Relaxed structures: Pnma Ni2Si(101) on I-42d CdSnP2(110)

3 cells of Ni2Si(101) on 2 of CdSnP2(110), with [10-1] along [1-10]; the film is strained by +4.2% and −2.2% in the plane and −0.6% along its normal. The learned potential PET-MAD placed the film on the substrate, for up to three pairs of terminations. DFT then relaxed up to 6 Å on each side of the interface, with the rest of the substrate held and the rest of the film rigid, and the same atoms of each slab alone.

The interface (22 Cd, 72 Ni, 44 P, 36 Si and 22 Sn atoms), relaxed in r2SCAN+rVV10:
196
Lattice="4.8981 6.7749 0 -9.371 6.7749 0 0 0 48" pbc="T T F"
P -4.746 6.079 7.102
P 2.388 6.079 7.102
P -0.136 2.598 7.375
P -2.372 9.373 7.375
Cd -4.974 3.69 7.876
Cd 2.161 3.69 7.876
Sn -2.649 6.942 7.899
Sn 4.486 6.942 7.899
Cd -5.749 6.757 9.412
Cd 1.385 6.757 9.412
Sn -1.154 3.425 9.529
P -8.188 5.945 9.524
P -1.054 5.945 9.524
Sn -3.391 10.2 9.529
P -3.514 2.551 9.611
P -5.75 9.326 9.611
P 0.04 2.584 11.605
P -4.672 5.911 11.638
P 2.462 5.911 11.638
P -2.197 9.359 11.605
Cd -0.013 0.014 11.672
Sn 2.427 3.386 11.66
Cd -2.25 6.789 11.672
Sn 0.19 10.161 11.66
Cd -1.118 3.388 13.73
Sn -5.804 6.775 13.73
Sn 1.331 6.775 13.73
P -5.77 9.289 13.697
P 1.365 9.289 13.697
Cd -3.355 10.162 13.73
P -8.18 5.955 13.762
P -1.046 5.955 13.762
Sn 0 0 15.82
Cd -4.686 3.388 15.82
Cd 2.449 3.387 15.82
P -4.613 5.955 15.787
P 2.521 5.955 15.787
Sn -2.237 6.775 15.82
P 0.034 2.514 15.852
P -2.203 9.289 15.852
P -3.495 2.567 17.942
Sn -1.118 3.388 17.91
P -1.084 5.902 17.877
Cd -5.804 6.775 17.91
Cd 1.331 6.775 17.91
P -5.731 9.342 17.942
Sn -3.355 10.162 17.91
P -3.321 12.676 17.877
Cd 0 0 20
P 0.072 2.567 19.967
Sn -4.686 3.388 20
Sn 2.449 3.387 20
P -4.652 5.902 20.032
P 2.483 5.901 20.032
Cd -2.237 6.775 20
P -2.164 9.342 19.967
Cd -1.118 3.388 22.09
P -8.18 5.955 22.122
P -1.046 5.955 22.122
Sn -5.804 6.775 22.09
Sn 1.331 6.775 22.09
P -5.77 9.289 22.057
P 1.365 9.289 22.057
Cd -3.355 10.162 22.09
Cd 2.394 3.428 24.11
P -4.601 5.935 24.126
Cd 0.168 10.176 24.103
Sn 0.006 0.033 24.204
P 2.513 5.974 24.16
Sn -2.233 6.756 24.175
P -2.212 9.277 24.205
P 0.01 2.543 24.261
P -3.515 2.627 26.183
Cd -5.758 6.748 26.229
Cd 1.272 6.891 26.212
P -5.764 9.29 26.151
Sn -3.418 10.138 26.243
P -1.112 5.862 26.251
P -3.314 12.674 26.276
Sn -1.121 3.283 26.415
Cd -2.523 6.695 28.128
Sn -4.515 3.551 28.284
P -2.074 9.446 28.305
Sn -6.763 10.095 28.295
P 2.049 5.822 28.367
P -5.126 5.95 28.626
P 0.064 2.703 28.676
Cd -8.206 6.759 28.702
Si 3.41 6.316 30.03
Si -2.851 10.726 30.019
Ni 0.828 6.069 30.245
Ni -2.156 8.199 30.232
Si 0.333 8.409 30.247
Ni -5.307 10.486 30.338
Ni -0.565 3.913 30.419
Ni -3.772 6.207 30.413
Ni -0.196 1.376 30.457
Ni -6.384 5.794 30.459
Ni -6.851 8.539 30.532
Ni -3.339 3.495 30.574
Si -1.451 6.013 30.669
Si -4.538 8.361 30.762
Si 1.681 3.89 30.988
Ni -4.03 12.402 31.035
Ni 2.238 7.813 31.305
Ni -0.971 10.063 31.296
Si -1.511 2.725 32.121
Si -4.651 4.952 32.114
Ni 2.856 5.414 32.054
Si -7.753 7.218 32.114
Ni -0.411 7.504 32.137
Ni -3.446 9.875 32.058
Ni -2.357 4.84 32.373
Ni -5.479 7.122 32.415
Ni 0.769 2.535 32.508
Ni 0.267 5.118 32.519
Ni -2.905 7.399 32.484
Ni -5.96 9.736 32.617
Ni -0.642 0.532 32.847
Ni -6.982 5.106 32.832
Ni 1.056 9.525 32.883
Si -4.596 11.566 33.124
Si 1.548 6.926 33.243
Si -1.583 9.176 33.246
Si 1.776 3.965 33.95
Si -1.387 6.179 33.933
Si -4.478 8.467 33.935
Ni -3.952 5.906 34.14
Ni -0.853 3.671 34.164
Ni -7.051 8.167 34.19
Ni 3.135 5.784 34.531
Ni -3.156 10.329 34.531
Ni -0.031 8.043 34.566
Ni 2.614 8.394 34.594
Ni -0.529 10.667 34.58
Ni -3.633 12.929 34.621
Si 0.045 1.572 34.807
Si -3.097 3.817 34.805
Si -6.202 6.076 34.808
Ni 0.571 5.582 35.074
Ni -2.565 7.837 35.069
Ni -5.666 10.109 35.105
Ni 1.182 3.135 36.016
Ni -1.942 5.393 36.016
Ni -5.066 7.652 36.016
Si 1.716 7.167 36.317
Si -1.408 9.425 36.317
Si -4.531 11.683 36.317
Ni -1.342 2.932 36.514
Ni -4.466 5.191 36.514
Ni 4.032 7.081 36.508
Ni -7.589 7.449 36.514
Ni 0.909 9.339 36.508
Ni -2.215 11.598 36.508
Ni 2.566 5.054 36.835
Ni -0.558 7.312 36.835
Ni -3.682 9.571 36.835
Si -0.016 4.769 37.138
Si -3.14 7.027 37.138
Si -6.263 9.285 37.138
Si 0.196 1.771 37.889
Si -2.927 4.029 37.889
Si -6.051 6.287 37.889
Ni 2.516 8.277 38.214
Ni -0.607 10.536 38.214
Ni -3.731 12.794 38.214
Ni 1.526 3.612 38.495
Ni -1.598 5.87 38.495
Ni -4.722 8.129 38.495
Ni 0.999 6.174 38.583
Ni -2.125 8.432 38.583
Ni -5.248 10.691 38.583
Si 3.311 6.083 38.862
Si 0.187 8.341 38.862
Si -2.936 10.599 38.862
Ni -0.959 3.461 38.981
Ni -4.083 5.72 38.981
Ni -7.206 7.978 38.981
Ni -0.438 0.899 39.938
Ni -3.562 3.157 39.938
Ni -6.686 5.415 39.938
Ni 2.395 4.806 40.441
Si 0.128 4.96 40.439
Ni -0.729 7.064 40.441
Si -2.996 7.219 40.439
Ni 1.931 7.46 40.435
Ni -3.852 9.323 40.441
Si -6.119 9.477 40.439
Ni -1.192 9.719 40.435
Ni -4.316 11.977 40.435
Ni 0.894 2.728 40.689
Ni -2.23 4.986 40.689
Ni -5.354 7.245 40.689
Si -1.628 2.543 40.959
Si -4.752 4.801 40.959
Si -7.875 7.06 40.959

The strained slab of Pnma Ni2Si(101) alone (72 Ni and 36 Si atoms), relaxed in r2SCAN+rVV10:
108
Lattice="4.8981 6.7749 0 -9.371 6.7749 0 0 0 24" pbc="T T F"
Si 3.418 6.237 6.59
Si 0.294 8.495 6.59
Si -2.829 10.754 6.59
Ni 0.925 6.079 6.793
Ni -2.199 8.337 6.793
Ni -5.322 10.595 6.793
Si 1.705 3.868 6.937
Si -1.418 6.127 6.937
Si -4.542 8.385 6.937
Ni -0.549 4.039 7.023
Ni -3.673 6.298 7.022
Ni -6.797 8.556 7.023
Ni -0.161 1.287 7.076
Ni -3.285 3.544 7.076
Ni -6.408 5.803 7.076
Ni 2.221 7.871 7.633
Ni -0.902 10.129 7.633
Ni -4.026 12.388 7.632
Si -1.489 2.74 8.532
Si -4.612 4.998 8.532
Ni 2.749 5.312 8.549
Si -7.736 7.256 8.532
Ni -0.374 7.571 8.549
Ni -3.498 9.829 8.549
Ni 0.848 2.682 8.808
Ni -2.275 4.941 8.807
Ni -5.399 7.199 8.808
Ni 0.293 5.204 9.027
Ni -2.831 7.463 9.027
Ni -5.955 9.721 9.027
Ni -0.699 0.543 9.341
Ni -3.822 2.801 9.342
Ni -6.946 5.059 9.341
Si 1.605 7.019 9.637
Si -1.519 9.277 9.637
Si -4.642 11.536 9.637
Si 1.774 3.963 10.407
Si -1.35 6.222 10.407
Si -4.473 8.48 10.407
Ni -0.823 3.66 10.589
Ni -3.947 5.918 10.589
Ni -7.07 8.177 10.589
Ni 3.106 5.805 11.008
Ni -0.018 8.064 11.008
Ni -3.142 10.322 11.008
Ni -2.278 1.648 11.064
Ni -5.402 3.906 11.064
Ni -8.526 6.165 11.064
Si 0.053 1.583 11.259
Si -3.071 3.841 11.259
Si -6.194 6.099 11.259
Ni 0.578 5.599 11.548
Ni -2.546 7.857 11.548
Ni -5.669 10.116 11.548
Ni 1.189 3.153 12.469
Ni -1.935 5.411 12.469
Ni -5.058 7.669 12.469
Si 1.723 7.184 12.771
Si -1.401 9.442 12.771
Si -4.524 11.701 12.771
Ni -1.335 2.95 12.968
Ni -4.458 5.208 12.968
Ni 4.039 7.099 12.962
Ni -7.582 7.467 12.968
Ni 0.916 9.357 12.962
Ni -2.208 11.615 12.962
Ni 2.573 5.072 13.289
Ni -0.551 7.33 13.289
Ni -3.675 9.588 13.289
Si -0.009 4.786 13.591
Si -3.133 7.044 13.591
Si -6.256 9.303 13.591
Si 0.203 1.788 14.342
Si -2.92 4.046 14.342
Si -6.044 6.305 14.342
Ni 2.523 8.295 14.668
Ni -0.6 10.553 14.668
Ni -3.724 12.811 14.668
Ni 1.533 3.63 14.948
Ni -1.591 5.888 14.948
Ni -4.715 8.146 14.948
Ni 1.006 6.192 15.037
Ni -2.118 8.45 15.037
Ni -5.241 10.708 15.037
Si 3.318 6.1 15.316
Si 0.195 8.358 15.316
Si -2.929 10.617 15.316
Ni -0.952 3.479 15.435
Ni -4.076 5.737 15.435
Ni -7.199 7.996 15.435
Ni -0.431 0.916 16.392
Ni -3.555 3.175 16.392
Ni -6.679 5.433 16.392
Ni 2.402 4.824 16.894
Si 0.135 4.978 16.892
Ni -0.721 7.082 16.894
Si -2.989 7.236 16.892
Ni 1.938 7.478 16.889
Ni -3.845 9.34 16.894
Si -6.112 9.495 16.892
Ni -1.185 9.736 16.889
Ni -4.309 11.995 16.889
Ni 0.901 2.745 17.143
Ni -2.223 5.004 17.143
Ni -5.347 7.262 17.143
Si -1.621 2.561 17.413
Si -4.744 4.819 17.413
Si -7.868 7.077 17.413

The interface (22 Cd, 72 Ni, 44 P, 36 Si and 22 Sn atoms), relaxed in r2SCAN+rVV10:
196
Lattice="4.8981 6.7749 0 -9.371 6.7749 0 0 0 48" pbc="T T F"
P -4.746 6.079 7.207
P 2.388 6.079 7.207
P -0.136 2.598 7.48
P -2.372 9.373 7.48
Cd -4.974 3.69 7.981
Cd 2.161 3.69 7.981
Sn -2.649 6.942 8.004
Sn 4.486 6.942 8.004
Cd -5.749 6.757 9.517
Cd 1.385 6.757 9.517
Sn -1.154 3.425 9.634
P -8.188 5.945 9.629
P -1.054 5.945 9.629
Sn -3.391 10.2 9.634
P -3.514 2.551 9.716
P -5.75 9.326 9.716
P 0.04 2.584 11.71
P -4.672 5.911 11.743
P 2.462 5.911 11.743
P -2.197 9.359 11.71
Cd -0.013 0.014 11.777
Sn 2.427 3.386 11.765
Cd -2.25 6.789 11.777
Sn 0.19 10.161 11.765
Cd -1.118 3.388 13.835
Sn -5.804 6.775 13.835
Sn 1.331 6.775 13.835
P -5.77 9.289 13.802
P 1.365 9.289 13.802
Cd -3.355 10.162 13.835
P -8.18 5.955 13.867
P -1.046 5.955 13.867
Sn 0 0 15.925
Cd -4.686 3.388 15.925
Cd 2.449 3.387 15.925
P -4.613 5.955 15.892
P 2.521 5.955 15.892
Sn -2.237 6.775 15.925
P 0.034 2.514 15.957
P -2.203 9.289 15.957
P -3.495 2.567 18.047
Sn -1.118 3.388 18.015
P -1.084 5.902 17.982
Cd -5.804 6.775 18.015
Cd 1.331 6.775 18.015
P -5.731 9.342 18.047
Sn -3.355 10.162 18.015
P -3.321 12.676 17.982
Cd 0 0 20.105
P 0.072 2.567 20.072
Sn -4.686 3.388 20.105
Sn 2.449 3.387 20.105
P -4.652 5.902 20.138
P 2.483 5.901 20.138
Cd -2.237 6.775 20.105
P -2.164 9.342 20.072
Cd -1.118 3.388 22.195
P -8.18 5.955 22.228
P -1.046 5.955 22.228
Sn -5.804 6.775 22.195
Sn 1.331 6.775 22.195
P -5.77 9.289 22.162
P 1.365 9.289 22.162
Cd -3.355 10.162 22.195
Cd 2.429 3.397 24.248
Cd -4.73 3.461 24.218
Sn -2.284 6.845 24.235
P 0.053 2.487 24.281
P 2.538 5.949 24.257
P -4.665 6.021 24.316
P -2.226 9.344 24.33
Sn -4.454 13.527 24.289
P -0.957 5.963 26.153
P -3.452 2.769 26.304
Sn -1.047 3.477 26.315
Cd 1.409 7 26.274
P -5.835 9.372 26.411
P -3.381 12.591 26.373
Cd -5.902 6.821 26.464
Sn -3.412 10.034 26.463
Cd 4.739 6.774 28.338
P 0.105 2.582 28.411
Cd -1.612 6.427 28.49
P -2.181 9.074 28.496
Sn 0.269 9.988 28.495
Sn -6.592 10.435 28.549
P -5.463 5.805 28.846
P 1.603 6.642 28.862
Ni 3.183 5.679 30.079
Ni 0.251 7.946 30.144
Ni -2.94 10.199 30.213
Si -1.049 3.15 30.302
Si -3.938 5.481 30.437
Ni 1.275 2.943 30.477
Ni -2.372 7.828 30.514
Ni 0.701 5.543 30.553
Ni -5.075 7.493 30.568
Si -7.346 7.581 30.583
Ni -5.413 10.174 30.715
Ni -3.347 3.248 30.772
Ni -1.794 5.214 30.75
Ni -6.537 5.478 30.783
Ni -0.231 0.925 30.903
Si -4.062 12.074 31.015
Si 2.218 7.485 31.134
Si -1.004 9.64 31.295
Si -3.918 8.927 31.949
Si 2.275 4.416 31.972
Si -0.758 6.787 31.961
Ni -0.179 4.128 32.301
Ni -6.49 8.72 32.345
Ni -3.363 6.51 32.358
Ni -4.83 4.431 32.529
Ni 3.645 6.2 32.546
Ni -1.707 2.139 32.552
Ni 0.61 8.536 32.585
Ni -2.621 10.819 32.577
Ni -7.966 6.601 32.658
Si 0.598 2.011 32.823
Si -2.533 4.288 32.826
Si -5.657 6.576 32.789
Ni 1.133 6.09 33.139
Ni -1.972 8.377 33.137
Ni -5.11 10.585 33.18
Ni 1.711 3.604 34.048
Ni -1.393 5.875 33.997
Ni -4.52 8.121 34.055
Si 2.288 7.666 34.306
Si -0.822 9.947 34.295
Si -3.982 12.15 34.358
Ni -0.316 0.776 34.515
Ni -3.43 3.057 34.52
Ni -6.544 5.312 34.511
Ni -0.804 3.416 34.577
Ni -3.915 5.662 34.582
Ni -7.043 7.93 34.6
Ni 3.1 5.536 34.883
Ni -0.013 7.798 34.873
Ni -3.104 10.034 34.886
Si 0.52 5.245 35.183
Si -2.592 7.49 35.185
Si -5.725 9.754 35.202
Si 0.705 2.198 35.976
Si -2.419 4.457 35.976
Si -5.543 6.715 35.976
Ni -1.848 1.95 36.275
Ni -4.972 4.208 36.275
Ni -8.096 6.467 36.275
Ni 2.057 4.067 36.556
Ni -1.067 6.325 36.556
Ni 1.57 6.67 36.618
Ni -4.191 8.583 36.556
Ni -1.553 8.928 36.618
Ni -4.677 11.187 36.618
Si 3.881 6.581 36.807
Si 0.758 8.839 36.807
Si -2.366 11.098 36.807
Ni -0.467 3.868 37.107
Ni -3.591 6.126 37.107
Ni -6.715 8.384 37.107
Ni 0.096 1.348 38.002
Ni -3.027 3.606 38.002
Ni -6.151 5.865 38.002
Si 0.669 5.435 38.366
Si -2.454 7.693 38.366
Si -5.578 9.951 38.366
Ni 2.988 5.351 38.522
Ni -0.136 7.609 38.522
Ni 2.472 7.92 38.539
Ni -3.26 9.868 38.522
Ni -0.652 10.179 38.539
Ni -3.776 12.437 38.539
Ni 1.465 3.249 38.749
Ni -1.659 5.507 38.749
Ni -4.782 7.766 38.749
Si -1.078 3.014 39.181
Si -4.201 5.272 39.181
Si -7.325 7.53 39.181
Si 3.926 6.647 40.205
Si 0.802 8.905 40.205
Si -2.322 11.163 40.205
Ni 1.458 6.522 40.306
Ni -1.666 8.781 40.306
Ni -4.79 11.039 40.306
Ni 0.478 1.875 40.497
Ni -2.646 4.133 40.497
Ni -0.002 4.506 40.479
Ni -5.77 6.391 40.497
Ni -3.126 6.764 40.479
Ni -6.249 9.022 40.479
Si 2.262 4.346 40.658
Si -0.862 6.605 40.658
Si -3.986 8.863 40.658
Ni -1.966 1.788 40.856
Ni -5.09 4.046 40.856
Ni -8.213 6.304 40.856

The strained slab of Pnma Ni2Si(101) alone (72 Ni and 36 Si atoms), relaxed in r2SCAN+rVV10:
108
Lattice="4.8981 6.7749 0 -9.371 6.7749 0 0 0 24" pbc="T T F"
Ni 3.227 5.724 6.683
Ni 0.103 7.983 6.683
Ni -3.021 10.241 6.683
Si -1.019 3.142 6.869
Si -4.142 5.4 6.869
Si -7.266 7.658 6.869
Ni 1.249 2.989 7.076
Ni -1.874 5.248 7.076
Ni 0.782 5.633 7.077
Ni -4.998 7.506 7.076
Ni -2.341 7.891 7.077
Ni -5.465 10.149 7.077
Ni -0.194 0.993 7.278
Ni -3.317 3.252 7.278
Ni -6.441 5.51 7.278
Si 2.215 7.615 7.337
Si -0.908 9.873 7.337
Si -4.032 12.132 7.337
Si 2.34 4.498 8.368
Si -0.783 6.757 8.368
Si -3.907 9.015 8.368
Ni -0.233 4.23 8.772
Ni -3.356 6.489 8.772
Ni -6.48 8.747 8.772
Ni -1.74 2.145 9.012
Ni -4.863 4.403 9.012
Ni 3.672 6.34 9.01
Ni -7.987 6.661 9.012
Ni 0.549 8.598 9.01
Ni -2.575 10.857 9.01
Si 0.583 2.068 9.22
Si -2.541 4.327 9.22
Si -5.664 6.585 9.22
Ni 1.139 6.126 9.591
Ni -1.985 8.384 9.591
Ni -5.108 10.642 9.591
Ni 1.72 3.644 10.448
Ni -1.403 5.902 10.448
Ni -4.527 8.161 10.448
Si 2.277 7.699 10.732
Si -0.846 9.958 10.732
Si -3.97 12.216 10.732
Ni -0.307 0.837 10.941
Ni -3.431 3.095 10.941
Ni -6.554 5.354 10.941
Ni -0.803 3.445 11.012
Ni -3.927 5.703 11.012
Ni -7.05 7.962 11.012
Ni 3.115 5.566 11.295
Ni -0.009 7.825 11.295
Ni -3.132 10.083 11.295
Si 0.52 5.274 11.604
Si -2.603 7.532 11.604
Si -5.727 9.79 11.604
Si 0.702 2.239 12.395
Si -2.422 4.497 12.395
Si -5.545 6.756 12.395
Ni -1.851 1.991 12.693
Ni -4.975 4.249 12.693
Ni -8.098 6.507 12.693
Ni 2.054 4.107 12.975
Ni -1.069 6.366 12.975
Ni 1.568 6.711 13.037
Ni -4.193 8.624 12.975
Ni -1.556 8.969 13.037
Ni -4.68 11.227 13.037
Si 3.879 6.622 13.226
Si 0.755 8.88 13.226
Si -2.368 11.138 13.226
Ni -0.47 3.908 13.525
Ni -3.594 6.167 13.525
Ni -6.717 8.425 13.525
Ni 0.094 1.389 14.421
Ni -3.03 3.647 14.421
Ni -6.153 5.905 14.421
Si 0.667 5.476 14.785
Si -2.457 7.734 14.785
Si -5.58 9.992 14.785
Ni 2.986 5.392 14.941
Ni -0.138 7.65 14.941
Ni -3.262 9.909 14.941
Ni 2.469 7.961 14.958
Ni -0.654 10.22 14.958
Ni -3.778 12.478 14.958
Ni 1.463 3.29 15.168
Ni -1.661 5.548 15.168
Ni -4.785 7.806 15.168
Si -1.08 3.054 15.599
Si -4.204 5.313 15.599
Si -7.327 7.571 15.599
Si 3.924 6.688 16.624
Si 0.8 8.946 16.624
Si -2.324 11.204 16.624
Ni 1.455 6.563 16.725
Ni -1.668 8.822 16.725
Ni -4.792 11.08 16.725
Ni 0.475 1.916 16.916
Ni -2.648 4.174 16.916
Ni -0.005 4.547 16.898
Ni -5.772 6.432 16.916
Ni -3.128 6.805 16.898
Ni -6.252 9.063 16.898
Si 2.259 4.387 17.077
Si -0.864 6.645 17.077
Si -3.988 8.904 17.077
Ni -1.968 1.829 17.274
Ni -5.092 4.087 17.274
Ni -8.216 6.345 17.274

The interface (22 Cd, 72 Ni, 44 P, 36 Si and 22 Sn atoms), relaxed in r2SCAN+rVV10:
196
Lattice="4.8981 6.7749 0 -9.371 6.7749 0 0 0 48" pbc="T T F"
P -4.746 6.079 6.921
P 2.388 6.079 6.921
P -0.136 2.598 7.194
P -2.372 9.373 7.194
Cd -4.974 3.69 7.695
Cd 2.161 3.69 7.695
Sn -2.649 6.942 7.718
Sn 4.486 6.942 7.718
Cd -5.749 6.757 9.231
Cd 1.385 6.757 9.231
Sn -1.154 3.425 9.347
P -8.188 5.945 9.342
P -1.054 5.945 9.342
Sn -3.391 10.2 9.347
P -3.514 2.551 9.429
P -5.75 9.326 9.429
P 0.04 2.584 11.424
P -2.197 9.359 11.424
Cd -0.013 0.014 11.49
Sn 2.427 3.386 11.479
P -4.672 5.911 11.457
P 2.462 5.911 11.457
Cd -2.25 6.789 11.49
Sn 0.19 10.161 11.479
Cd -1.118 3.388 13.548
Sn -5.804 6.775 13.548
Sn 1.331 6.775 13.548
P -5.77 9.289 13.515
P 1.365 9.289 13.515
Cd -3.355 10.162 13.548
P -8.18 5.955 13.581
P -1.046 5.955 13.581
Sn 0 0 15.638
Cd -4.686 3.388 15.638
Cd 2.449 3.387 15.638
P -4.613 5.955 15.605
P 2.521 5.955 15.605
Sn -2.237 6.775 15.638
P 0.034 2.514 15.671
P -2.203 9.289 15.671
Sn -1.118 3.388 17.728
P -1.084 5.902 17.695
Cd -5.804 6.775 17.728
Cd 1.331 6.775 17.728
Sn -3.355 10.162 17.728
P -3.321 12.676 17.695
P -3.495 2.567 17.761
P -5.731 9.342 17.761
Cd 0 0 19.818
P 0.072 2.567 19.785
Sn -4.686 3.388 19.818
Sn 2.449 3.387 19.818
Cd -2.237 6.775 19.818
P -2.164 9.342 19.785
P -4.652 5.902 19.851
P 2.483 5.901 19.851
Cd -1.118 3.388 21.908
P -8.18 5.955 21.941
P -1.046 5.955 21.941
Sn -5.804 6.775 21.908
Sn 1.331 6.775 21.908
P -5.77 9.289 21.875
P 1.365 9.289 21.875
Cd -3.355 10.162 21.908
Cd 2.445 3.462 23.933
P 0.087 2.488 23.961
P -4.608 5.908 23.979
P 2.512 5.997 24.009
Sn -2.266 6.828 23.951
Cd 0.123 10.128 23.96
Sn -4.45 13.527 24.012
P -2.286 9.326 24.09
Sn -1.249 3.347 25.876
P -1.057 5.876 25.934
P -5.726 9.269 25.939
P 1.299 9.349 26.105
P -3.28 12.652 26.06
Cd -5.722 6.7 26.159
Cd 1.374 6.795 26.204
Sn -3.375 10.122 26.264
Sn -7.184 9.585 27.93
P -0.307 2.604 28.041
Cd -2.424 6.143 27.978
Cd -9.281 6.842 28.127
P 2.501 5.549 28.308
P -1.794 10.063 28.304
Sn -3.949 3.31 28.554
P -5.212 6.946 28.751
Si -1.874 8.35 29.809
Si 1.086 6.164 29.903
Ni -0.742 3.491 30.022
Ni -3.867 5.661 30.02
Ni -6.797 8.017 29.98
Ni -4.178 8.461 29.991
Ni 2.154 3.989 30.11
Si -4.945 10.578 30.093
Ni 3.659 5.986 30.24
Ni -1.115 6.284 30.204
Ni -2.676 10.548 30.316
Ni 0.438 8.3 30.384
Si -8.232 6.309 30.647
Si -2.075 1.792 30.712
Si -5.219 4.073 30.897
Si 0.93 2.496 31.354
Si -2.194 4.727 31.431
Si -5.303 6.988 31.431
Ni 0.394 4.951 31.732
Ni -2.807 7.266 31.761
Ni -5.886 9.476 31.828
Ni -0.438 0.691 32.012
Ni -3.559 2.944 32.135
Ni -6.733 5.243 32.099
Ni 1.862 7.007 32.066
Ni -1.283 9.228 32.098
Ni -4.384 11.584 32.114
Si 2.669 4.859 32.298
Si -0.459 7.093 32.333
Si -3.596 9.394 32.279
Ni -7.301 7.629 32.537
Ni -1.027 3.093 32.559
Ni -4.136 5.362 32.589
Ni 1.48 3.304 33.5
Ni -1.634 5.56 33.512
Ni -4.747 7.834 33.515
Si -8.4 6.074 33.833
Si 2.728 8.307 33.788
Si -0.399 10.559 33.803
Ni 3.539 6.134 33.991
Ni 0.41 8.376 34.014
Ni -2.712 10.633 33.996
Ni 0.887 5.755 34.058
Ni -2.24 8.012 34.081
Ni -5.374 10.285 34.085
Ni 0.098 1.396 34.352
Ni -3.012 3.653 34.384
Ni -6.124 5.901 34.371
Si -6.697 8.443 34.642
Si -0.441 3.927 34.654
Si -3.561 6.197 34.676
Si 2.495 4.712 35.444
Si -0.629 6.97 35.444
Si -3.753 9.228 35.444
Ni 1.959 7.229 35.746
Ni -1.165 9.487 35.746
Ni -4.288 11.745 35.746
Ni 1.157 2.86 36.041
Ni -1.967 5.118 36.041
Ni -5.091 7.377 36.041
Ni -1.475 2.514 36.1
Ni -4.599 4.772 36.1
Ni -7.722 7.031 36.1
Si 4.233 7.106 36.283
Si 1.109 9.364 36.283
Si -2.015 11.622 36.283
Ni 0.565 5.33 36.625
Ni -2.559 7.588 36.625
Ni -5.683 9.846 36.625
Ni 3.095 5.533 37.483
Ni -0.029 7.792 37.483
Ni -3.152 10.05 37.483
Si -0.581 3.743 37.846
Si -3.705 6.002 37.846
Si -6.828 8.26 37.846
Ni 0.221 1.562 38.024
Ni -2.903 3.82 38.024
Ni -6.027 6.078 38.024
Ni 2.506 8.012 37.988
Ni -0.618 10.27 37.988
Ni -3.742 12.529 37.988
Ni 1.727 3.645 38.269
Ni -1.397 5.903 38.269
Ni -4.521 8.161 38.269
Si 1.187 6.187 38.741
Si -1.937 8.446 38.741
Si -5.06 10.704 38.741
Si 3.987 6.771 39.331
Si 0.864 9.029 39.331
Si -2.26 11.287 39.331
Ni -1.368 2.652 39.788
Ni -4.491 4.91 39.788
Ni -7.615 7.168 39.788
Ni 0.095 4.677 39.97
Ni -3.029 6.935 39.97
Ni -6.153 9.193 39.97
Ni 2.698 4.988 40.058
Ni -0.425 7.247 40.058
Ni -3.549 9.505 40.058
Si 0.97 2.597 40.218
Si -2.154 4.856 40.218
Si -5.278 7.114 40.218
Ni 2.123 7.481 40.462
Ni -1 9.739 40.462
Ni -4.124 11.998 40.462
Ni -0.234 0.928 41.135
Ni -3.357 3.186 41.135
Ni -6.481 5.444 41.135

The strained slab of Pnma Ni2Si(101) alone (72 Ni and 36 Si atoms), relaxed in r2SCAN+rVV10:
108
Lattice="4.8981 6.7749 0 -9.371 6.7749 0 0 0 25.6" pbc="T T F"
Si 1.182 6.136 7.17
Si -1.948 8.391 7.17
Si -5.07 10.644 7.17
Ni 2.016 3.999 7.367
Ni -1.109 6.259 7.367
Ni -4.234 8.514 7.369
Ni -0.866 3.308 7.527
Ni -3.966 5.588 7.511
Ni -7.092 7.859 7.507
Ni 3.455 5.98 7.619
Ni 0.321 8.245 7.618
Ni -2.799 10.502 7.621
Si 2.738 8.288 7.727
Si -8.384 6.061 7.759
Si -0.369 10.572 7.752
Si 0.933 2.509 8.689
Si -2.185 4.766 8.691
Si -5.317 7.016 8.681
Ni 0.316 4.939 8.992
Ni -2.806 7.199 8.998
Ni -5.93 9.458 9
Ni -0.392 0.695 9.188
Ni -3.493 2.94 9.185
Ni -6.629 5.194 9.201
Ni 1.815 7.012 9.37
Ni -1.305 9.272 9.368
Ni -4.43 11.533 9.368
Si 2.619 4.835 9.516
Si -0.504 7.093 9.515
Si -3.627 9.352 9.517
Ni -1.019 3.093 9.976
Ni -4.147 5.343 9.958
Ni -7.274 7.601 9.953
Ni 1.503 3.292 10.771
Ni -1.621 5.552 10.773
Ni -4.747 7.807 10.766
Si 2.725 8.268 11.029
Si -0.399 10.527 11.031
Si -3.522 12.785 11.032
Ni 3.535 6.093 11.197
Ni 0.41 8.352 11.197
Ni -2.714 10.609 11.2
Ni 0.893 5.739 11.298
Ni -2.233 7.997 11.299
Ni -5.355 10.255 11.3
Ni 0.11 1.359 11.583
Ni -3.018 3.62 11.583
Ni -6.14 5.878 11.584
Si -3.535 6.196 11.946
Si -6.658 8.451 11.943
Si -0.406 3.942 11.955
Si 2.5 4.674 12.672
Si -0.623 6.933 12.672
Si -3.747 9.191 12.672
Ni 1.965 7.191 12.973
Ni -1.159 9.45 12.973
Ni -4.283 11.708 12.973
Ni -1.469 2.477 13.327
Ni 1.162 2.823 13.269
Ni -4.593 4.735 13.327
Ni -1.962 5.081 13.269
Ni -7.717 6.993 13.327
Ni -5.085 7.339 13.269
Si 4.238 7.068 13.51
Si 1.115 9.327 13.51
Si -2.009 11.585 13.51
Ni 0.57 5.292 13.852
Ni -2.553 7.55 13.852
Ni -5.677 9.809 13.852
Ni 3.101 5.496 14.711
Ni -0.023 7.754 14.711
Ni -3.147 10.013 14.711
Si -0.575 3.706 15.074
Si -3.699 5.964 15.074
Si -6.823 8.222 15.074
Ni 2.511 7.974 15.215
Ni -0.612 10.233 15.215
Ni -3.736 12.491 15.215
Ni 0.226 1.524 15.252
Ni -2.897 3.782 15.252
Ni -6.021 6.041 15.252
Ni 1.732 3.607 15.497
Ni -1.391 5.865 15.497
Ni -4.515 8.124 15.497
Si 1.193 6.15 15.969
Si -1.931 8.408 15.969
Si -5.055 10.666 15.969
Si 3.993 6.733 16.558
Si 0.869 8.992 16.558
Si -2.255 11.25 16.558
Ni -1.362 2.614 17.016
Ni -4.486 4.872 17.016
Ni -7.609 7.131 17.016
Ni 0.1 4.639 17.198
Ni -3.023 6.897 17.198
Ni -6.147 9.156 17.198
Ni 2.704 4.951 17.285
Ni -0.42 7.209 17.285
Ni -3.543 9.467 17.285
Si 0.975 2.56 17.445
Si -2.148 4.818 17.445
Si -5.272 7.076 17.445
Ni 2.129 7.443 17.69
Ni -0.995 9.702 17.69
Ni -4.118 11.96 17.69
Ni -0.228 0.89 18.363
Ni -3.352 3.149 18.363
Ni -6.475 5.407 18.363
